Relaxed crystal structures

BaCdOS (P63mc), relaxed in r2SCAN:
{"group": "P6_3mc", "cell": {"a": 4.214, "c": 12.427}, "sites": [["Ba", "2b", "1/3", "2/3", 0], ["Cd", "2a", 0, 0, 0.2328], ["O", "2a", 0, 0, 0.0619], ["S", "2b", "1/3", "2/3", 0.3059]]}

CdZnS2 (I-42d), relaxed in r2SCAN:
{"group": "I-42d", "cell": {"a": 5.66, "c": 11.122}, "sites": [["Cd", "4a", 0, 0, 0], ["Zn", "4b", 0, 0, 0.5], ["S", "8d", 0.2804, 0.25, 0.125]]}

LiCdBS3 (P31), relaxed in r2SCAN:
{"group": "P3_1", "cell": {"a": 6.379, "c": 10.337}, "sites": [["Li", "3a", 0.9008, 0.4446, 0.078], ["Cd", "3a", 0.5761, 0.7879, 0.0538], ["B", "3a", 0.2347, 0.1119, -0.0084], ["S", "3a", 0.5339, 0.1429, -0.0221], ["S", "3a", 0.2123, 0.3902, -0.0246], ["S", "3a", 0.9699, 0.8184, -0.0099]]}

LiCdBS3 (P1), relaxed in r2SCAN:
{"group": "P1", "cell": {"a": 6.405, "b": 6.333, "c": 4.058, "alpha": 75.43, "beta": 121.97, "gamma": 119.82}, "sites": [["Li", "1a", 0.756, 0.33, 0.26], ["Cd", "1a", 0.4034, 0.6674, 0.185], ["B", "1a", 0.0095, 0.0023, -0.0069], ["S", "1a", 0.2934, 0.0255, 0.9764], ["S", "1a", 0.9684, 0.2731, 0.9642], ["S", "1a", 0.7163, 0.7001, 0.9421]]}

KCdBS3 (P1), relaxed in r2SCAN:
{"group": "P1", "cell": {"a": 6.397, "b": 6.445, "c": 4.239, "alpha": 82.61, "beta": 109.92, "gamma": 121.54}, "sites": [["K", "1a", 0.745, 0.32, 0.33], ["Cd", "1a", 0.4465, 0.6683, 1.0221], ["B", "1a", 0.0507, 0.9763, 0.8094], ["S", "1a", 0.3066, 0.9639, 0.7327], ["S", "1a", 0.08, 0.2312, 0.9956], ["S", "1a", 0.7187, 0.7008, 0.6732]]}

Li2Cd3B2S7 (P1), relaxed in r2SCAN:
{"group": "P1", "cell": {"a": 6.502, "b": 13.513, "c": 4.084, "alpha": 83, "beta": 123.09, "gamma": 103.69}, "sites": [["Li", "1a", 0.661, 0.138, 0.26], ["Li", "1a", 0.3617, 0.5464, 0.2242], ["Cd", "1a", 0.2036, 0.2727, 0.1843], ["Cd", "1a", 0.9562, 0.6858, 0.1808], ["Cd", "1a", 0.4966, 0.8672, 0.1766], ["B", "1a", 0.0059, -0.004, 0.9964], ["B", "1a", 0.7121, 0.4159, 0.9808], ["S", "1a", 0.2813, 0.013, 0.9823], ["S", "1a", 0.8806, 0.1072, 0.9639], ["S", "1a", 0.5043, 0.2903, 0.9426], ["S", "1a", 0.9827, 0.4202, 0.9625], ["S", "1a", 0.5987, 0.531, 0.9408], ["S", "1a", 0.2267, 0.6983, 0.9152], ["S", "1a", 0.7995, 0.8692, 0.9455]]}

LiCdBO3 (P-6), relaxed in r2SCAN:
{"group": "P-6", "cell": {"a": 8.312, "c": 3.254}, "sites": [["Li", "3j", 0.7165, 0.0085, 0], ["Cd", "3k", 0.3636, 0.9942, 0.5], ["B", "1b", 0, 0, 0.5], ["B", "1c", "1/3", "2/3", 0], ["B", "1e", "2/3", "1/3", 0], ["O", "3j", 0.5813, 0.1422, 0], ["O", "3j", 0.2473, 0.7721, 0], ["O", "3k", 0.1888, 0.1265, 0.5]]}

LiCdBS3 (P-6), relaxed in r2SCAN:
{"group": "P-6", "cell": {"a": 10.316, "c": 3.889}, "sites": [["Li", "3j", 0.7216, 0.0167, 0], ["Cd", "3k", 0.3633, 0.9907, 0.5], ["B", "1b", 0, 0, 0.5], ["B", "1c", "1/3", "2/3", 0], ["B", "1e", "2/3", "1/3", 0], ["S", "3j", 0.5676, 0.1296, 0], ["S", "3j", 0.2463, 0.7832, 0], ["S", "3k", 0.2031, 0.1171, 0.5]]}

LiCdBS3 (Cc), relaxed in r2SCAN:
{"group": "Cc", "cell": {"a": 6.36, "b": 10.99, "c": 7.339, "beta": 110.49}, "sites": [["Li", "4a", 0.543, 0.2445, 0.129], ["Cd", "4a", 0.0039, 0.4095, 0.0664], ["B", "4a", -0.0207, 0.0739, -0.0211], ["S", "4a", 0.6788, 0.0905, 0.9486], ["S", "4a", 0.1435, 0.2097, 0.9779], ["S", "4a", 0.0862, 0.9248, 0.964]]}

Li2CdGeS4 (Pmn21), relaxed in r2SCAN:
{"group": "Pmn2_1", "cell": {"a": 7.773, "b": 6.857, "c": 6.402}, "sites": [["Li", "4b", 0.2461, 0.3294, 0.5], ["Cd", "2a", 0, 0.1487, 0.0016], ["Ge", "2a", 0, 0.826, 0.499], ["S", "2a", 0, 0.8074, 0.1527], ["S", "2a", 0, 0.1347, 0.6021], ["S", "4b", 0.2711, 0.3322, 0.1204]]}
